Relaxed structures: P21/c ZnAs2(100) on Amm2 BaTiO3(100)

1 cell of ZnAs2(100) on 4 of BaTiO3(100), with [001] along [011]; the film is strained by +4.9% and +0.6% in the plane and −2.3% along its normal. The learned potential PET-MAD placed the film on the substrate, for up to three pairs of terminations. DFT then relaxed up to 6 Å on each side of the interface, with the rest of the substrate held and the rest of the film rigid, and the same atoms of each slab alone.

The interface (48 As, 20 Ba, 60 O, 20 Ti and 24 Zn atoms), relaxed in r2SCAN+rVV10:
172
Lattice="8.0268 0 0 0.0211 8.0268 0 0 0 60.48" pbc="T T F"
O 2.067 2.065 7.87
O 6.081 2.065 7.87
Ba 0.015 4.011 7.917
Ba 4.028 4.011 7.917
O 2.078 6.078 7.87
O 6.091 6.078 7.87
Ba 0.026 8.024 7.917
Ba 4.039 8.024 7.917
O 2.048 0.068 9.776
O 6.061 0.068 9.776
O 0.071 2.046 9.776
Ti 1.984 1.973 9.762
O 4.084 2.046 9.776
Ti 5.997 1.973 9.762
O 2.058 4.082 9.776
O 6.072 4.082 9.776
Ti 1.995 5.986 9.762
Ti 6.008 5.986 9.762
O 0.081 6.06 9.776
O 4.095 6.06 9.776
Ba 0.006 0.003 11.813
Ba 4.019 0.003 11.813
O 2.067 2.062 11.805
O 6.08 2.062 11.805
Ba 0.017 4.017 11.813
Ba 4.03 4.017 11.813
O 2.077 6.075 11.805
O 6.09 6.075 11.805
O 2.055 0.081 13.775
O 6.069 0.081 13.775
Ti 1.97 1.965 13.775
Ti 5.984 1.965 13.775
O 0.087 2.055 13.775
O 4.1 2.055 13.775
O 2.066 4.095 13.775
O 6.08 4.095 13.775
Ti 1.981 5.979 13.775
Ti 5.994 5.979 13.775
O 0.097 6.069 13.775
O 4.111 6.069 13.775
Ba 0.005 0.005 15.76
Ba 4.019 0.005 15.76
O 2.067 2.062 15.76
O 6.08 2.062 15.76
Ba 0.016 4.019 15.76
Ba 4.029 4.019 15.76
O 2.078 6.075 15.76
O 6.091 6.075 15.76
O 2.055 0.081 17.746
O 6.069 0.081 17.746
Ti 1.97 1.965 17.746
Ti 5.984 1.965 17.746
O 0.087 2.055 17.746
O 4.1 2.055 17.746
O 2.066 4.095 17.746
O 6.08 4.095 17.746
Ti 1.981 5.979 17.746
Ti 5.994 5.979 17.746
O 0.097 6.069 17.746
O 4.111 6.069 17.746
Ba 0.005 0.005 19.732
Ba 4.019 0.005 19.732
O 2.067 2.062 19.732
O 6.08 2.062 19.732
Ba 0.016 4.019 19.732
Ba 4.029 4.019 19.732
O 2.078 6.075 19.732
O 6.091 6.075 19.732
O 2.062 0.08 21.725
O 6.078 0.101 21.715
Ti 1.966 1.954 21.739
Ti 5.975 1.951 21.675
O 4.118 2.054 21.684
O 2.075 4.117 21.704
O 6.083 4.103 21.719
Ti 1.971 5.967 21.677
Ti 5.989 5.971 21.743
O 0.113 6.069 21.691
O 0.092 2.061 21.755
O 4.118 6.072 21.763
O 2.146 2.105 23.67
O 5.988 2.085 23.715
Ba 8.034 4.045 23.729
O 1.987 6.048 23.736
O 6.161 6.095 23.703
Ba 4.021 0.031 23.75
Ba 4.056 3.985 23.751
Ba 0.071 7.991 23.763
O 0.058 2.074 25.488
O 4.065 6.042 25.526
O 6.159 0.101 25.607
O 2.163 0.218 25.624
Ti 6.101 1.909 25.563
Ti 2.087 5.881 25.591
Ti 1.882 1.986 25.677
O 2.095 4.074 25.664
O 6.154 4.211 25.709
Ti 5.887 5.962 25.698
O 4.313 2.05 26.08
O 0.346 6.253 26.11
Zn 4.62 1.31 27.937
Zn 0.687 7.101 27.905
As 0.994 1.533 28.129
As 5.044 6.874 28.076
As 6.865 2.183 29.113
As 2.897 6.201 29.102
As 2.886 1.977 29.516
As 6.934 6.416 29.472
Zn 2.91 4.223 30.644
Zn 6.909 4.187 30.625
As 6.897 0.398 30.84
As 2.897 7.97 30.848
As 0.891 4.223 31.958
As 4.912 4.159 31.975
Zn 0.87 0.183 32.189
Zn 4.89 0.168 32.157
As 0.846 2.325 33.503
As 4.896 2.265 33.544
As 0.927 6.085 33.543
As 4.91 6.087 33.495
As 2.874 2.836 34.827
As 6.905 5.551 34.828
Zn 6.892 3.015 34.858
Zn 2.93 5.371 34.852
Zn 2.897 1.36 36.794
As 6.921 1.533 36.82
As 2.91 6.848 36.82
Zn 6.879 7.028 36.793
As 0.918 2.047 38.149
As 4.897 2.099 38.104
As 0.857 6.316 38.104
As 4.906 6.307 38.152
Zn 0.896 4.202 39.461
Zn 4.894 4.176 39.487
As 0.864 0.143 39.69
As 4.894 0.217 39.671
As 2.889 4.148 40.811
As 6.914 4.224 40.795
Zn 2.886 0.189 40.992
Zn 6.885 0.169 41.025
As 6.863 2.325 42.337
As 2.9 6.087 42.33
As 2.886 2.265 42.378
As 6.944 6.085 42.377
As 0.864 2.836 43.662
Zn 4.882 3.015 43.693
Zn 0.92 5.371 43.687
As 4.895 5.551 43.662
Zn 0.887 1.36 45.628
Zn 4.869 7.028 45.627
As 4.911 1.533 45.654
As 0.9 6.848 45.655
As 2.887 2.099 46.938
As 6.874 6.316 46.939
As 6.935 2.047 46.983
As 2.896 6.307 46.987
Zn 6.913 4.21 48.24
Zn 2.901 4.172 48.272
As 6.887 0.142 48.538
As 2.877 0.217 48.522
As 0.886 4.151 49.591
As 4.911 4.233 49.592
Zn 0.873 0.194 49.855
Zn 4.877 0.174 49.86
As 0.928 6.092 51.148
As 0.841 2.271 51.204
As 4.932 2.302 51.157
As 4.856 6.118 51.201
Zn 2.89 3.358 52.048
Zn 6.908 5.039 52.043
As 6.886 2.682 52.611
As 2.872 5.715 52.611

The strained slab of P21/c ZnAs2(100) alone (48 As and 24 Zn atoms), relaxed in r2SCAN+rVV10:
72
Lattice="8.0268 0 0 0.0211 8.0268 0 0 0 38.4" pbc="T T F"
As 0.93 1.678 6.792
As 4.959 6.72 6.797
Zn 0.929 7.33 7.346
Zn 4.926 1.067 7.353
As 6.995 2.098 8.22
As 2.993 6.295 8.219
As 2.862 2.061 8.271
As 6.893 6.332 8.269
Zn 2.935 4.201 9.589
Zn 6.938 4.193 9.588
As 2.904 0.139 9.827
As 6.932 0.228 9.826
As 0.921 4.235 10.914
As 4.935 4.155 10.929
Zn 4.915 0.195 11.142
Zn 0.902 0.173 11.18
As 0.875 2.331 12.461
As 4.925 2.271 12.502
As 0.956 6.091 12.501
As 4.939 6.092 12.454
As 2.903 2.842 13.786
Zn 6.921 3.021 13.816
Zn 2.959 5.377 13.811
As 6.934 5.557 13.786
Zn 2.926 1.365 15.752
As 6.949 1.539 15.778
As 2.939 6.854 15.779
Zn 6.907 7.033 15.751
As 0.947 2.053 17.107
As 4.926 2.105 17.062
As 0.886 6.321 17.062
As 4.935 6.313 17.111
Zn 0.925 4.207 18.419
Zn 4.923 4.182 18.445
As 0.892 0.149 18.648
As 4.923 0.222 18.629
As 2.917 4.154 19.769
As 6.942 4.23 19.754
Zn 2.915 0.195 19.95
Zn 6.914 0.175 19.983
As 2.915 2.271 21.336
As 6.891 2.331 21.296
As 2.929 6.092 21.288
As 6.973 6.091 21.335
As 0.893 2.842 22.62
Zn 0.949 5.377 22.645
As 4.924 5.557 22.62
Zn 4.911 3.021 22.651
Zn 0.915 1.365 24.587
As 4.939 1.539 24.612
As 0.929 6.854 24.613
Zn 4.897 7.033 24.586
As 2.916 2.105 25.897
As 6.964 2.053 25.942
As 2.925 6.313 25.945
As 6.903 6.321 25.897
Zn 2.93 4.178 27.23
Zn 6.942 4.215 27.198
As 6.916 0.148 27.496
As 2.906 0.223 27.481
As 0.915 4.157 28.549
As 4.94 4.239 28.55
Zn 0.902 0.2 28.813
Zn 4.906 0.18 28.819
As 4.961 2.308 30.115
As 0.957 6.098 30.106
As 0.869 2.276 30.162
As 4.885 6.123 30.16
Zn 2.918 3.363 31.006
Zn 6.937 5.045 31.001
As 6.915 2.688 31.569
As 2.901 5.721 31.569

The interface (48 As, 20 Ba, 60 O, 20 Ti and 24 Zn atoms), relaxed in r2SCAN+rVV10:
172
Lattice="8.0268 0 0 0.0211 8.0268 0 0 0 60.48" pbc="T T F"
O 2.101 0.146 7.647
O 6.114 0.146 7.647
O 0.157 2.097 7.646
O 4.17 2.097 7.646
O 2.112 4.159 7.647
O 6.125 4.159 7.647
O 0.167 6.111 7.646
O 4.181 6.111 7.646
Ti 1.956 1.95 7.767
Ti 5.97 1.95 7.767
Ti 1.967 5.963 7.767
Ti 5.98 5.963 7.767
Ba 0.008 0.006 9.564
Ba 4.022 0.006 9.564
O 2.075 2.068 9.646
O 6.088 2.068 9.646
Ba 0.019 4.019 9.564
Ba 4.032 4.019 9.564
O 2.085 6.081 9.646
O 6.099 6.081 9.646
O 2.066 0.1 11.633
O 6.08 0.1 11.633
Ti 1.951 1.947 11.649
Ti 5.965 1.947 11.649
O 0.108 2.064 11.632
O 4.121 2.064 11.632
O 2.077 4.114 11.633
O 6.09 4.114 11.633
Ti 1.962 5.961 11.649
Ti 5.975 5.961 11.649
O 0.118 6.078 11.632
O 4.132 6.078 11.632
Ba 0.005 0.005 13.613
Ba 4.019 0.005 13.613
O 2.067 2.062 13.613
O 6.08 2.062 13.613
Ba 0.016 4.019 13.613
Ba 4.029 4.019 13.613
O 2.078 6.075 13.613
O 6.091 6.075 13.613
O 2.055 0.081 15.599
O 6.069 0.081 15.599
Ti 1.97 1.965 15.599
Ti 5.984 1.965 15.599
O 0.087 2.055 15.599
O 4.1 2.055 15.599
O 2.066 4.095 15.599
O 6.08 4.095 15.599
Ti 1.981 5.979 15.599
Ti 5.994 5.979 15.599
O 0.097 6.069 15.599
O 4.111 6.069 15.599
Ba 0.005 0.005 17.585
Ba 4.019 0.005 17.585
O 2.067 2.062 17.585
O 6.08 2.062 17.585
Ba 0.016 4.019 17.585
Ba 4.029 4.019 17.585
O 2.078 6.075 17.585
O 6.091 6.075 17.585
O 2.055 0.081 19.571
O 6.069 0.081 19.571
Ti 1.97 1.965 19.571
Ti 5.984 1.965 19.571
O 0.087 2.055 19.571
O 4.1 2.055 19.571
O 2.066 4.095 19.571
O 6.08 4.095 19.571
Ti 1.981 5.979 19.571
Ti 5.994 5.979 19.571
O 0.097 6.069 19.571
O 4.111 6.069 19.571
O 6.075 2.062 21.533
O 2.073 6.073 21.539
O 6.098 6.074 21.517
O 2.066 2.057 21.593
Ba 4.066 4.051 21.552
Ba 8.01 4.053 21.554
Ba 4.075 8.006 21.552
Ba 8.023 8.005 21.558
Ti 1.991 1.997 23.433
O 4.102 6.055 23.528
O 2.048 0.119 23.614
O 6.058 0.069 23.574
Ti 6.007 1.989 23.618
O 0.113 2.056 23.59
O 2.059 4.028 23.64
O 6.066 4.079 23.56
Ti 1.996 5.984 23.604
Ti 6.003 5.993 23.642
O 0.085 6.058 23.594
O 4.03 2.056 23.656
O 6.146 2.087 25.42
O 2.161 6.107 25.407
Ba 4.015 0.006 25.504
Ba 4.024 4.012 25.529
O 6.036 6.06 25.491
Ba 0.012 0.019 25.555
Ba 0.012 4.009 25.565
O 1.908 2.029 26.051
Zn 2.155 1.959 27.949
As 1.595 5.877 28.23
As 4.679 1.879 28.283
Zn 3.997 5.917 28.749
As 1.228 7.993 29.461
As 1.258 3.824 29.555
As 5.047 3.858 29.624
As 5.004 7.963 29.686
Zn 7.192 3.887 30.934
Zn 7.214 7.922 30.914
As 3.016 7.935 31.142
As 3.121 3.897 31.155
As 7.104 5.91 32.243
As 7.152 1.889 32.269
Zn 3.093 1.9 32.483
Zn 3.094 5.92 32.485
As 1.01 1.903 33.836
As 5.215 1.899 33.788
As 5.227 5.882 33.835
As 0.961 5.953 33.796
As 0.444 3.926 35.12
Zn 5.935 3.877 35.145
As 5.766 7.929 35.12
Zn 0.276 7.936 35.151
Zn 1.92 3.9 37.086
As 4.459 3.9 37.113
As 1.757 7.903 37.112
Zn 4.29 7.96 37.086
As 1.175 1.901 38.396
As 4.995 1.903 38.445
As 1.238 5.88 38.442
As 4.997 5.952 38.397
Zn 7.125 1.91 39.78
Zn 7.111 5.908 39.754
As 3.058 1.899 39.964
As 3.143 5.93 39.982
As 7.159 3.915 41.104
As 7.093 7.917 41.088
Zn 3.091 3.907 41.284
Zn 3.122 7.935 41.317
As 5.22 3.909 42.623
As 0.966 7.963 42.63
As 1.015 3.913 42.671
As 5.232 7.892 42.67
Zn 0.26 1.919 43.985
As 5.75 1.913 43.955
As 0.449 5.936 43.955
Zn 5.941 5.887 43.98
As 1.741 1.886 45.947
Zn 4.274 1.943 45.92
Zn 1.926 5.91 45.921
As 4.465 5.91 45.948
As 1.181 3.911 47.231
As 5.002 7.962 47.231
As 5 3.913 47.28
As 1.244 7.89 47.276
Zn 7.108 7.918 48.532
Zn 7.135 3.903 48.565
As 3.063 3.916 48.815
As 3.149 7.933 48.83
As 7.068 1.893 49.885
As 7.161 5.918 49.884
Zn 3.091 5.92 50.148
Zn 3.1 1.917 50.153
As 0.972 1.867 51.45
As 5.22 5.881 51.441
As 5.184 1.953 51.494
As 1.015 5.958 51.496
Zn 7.949 3.912 52.34
Zn 6.278 7.925 52.335
As 5.592 3.936 52.904
As 0.608 7.941 52.904
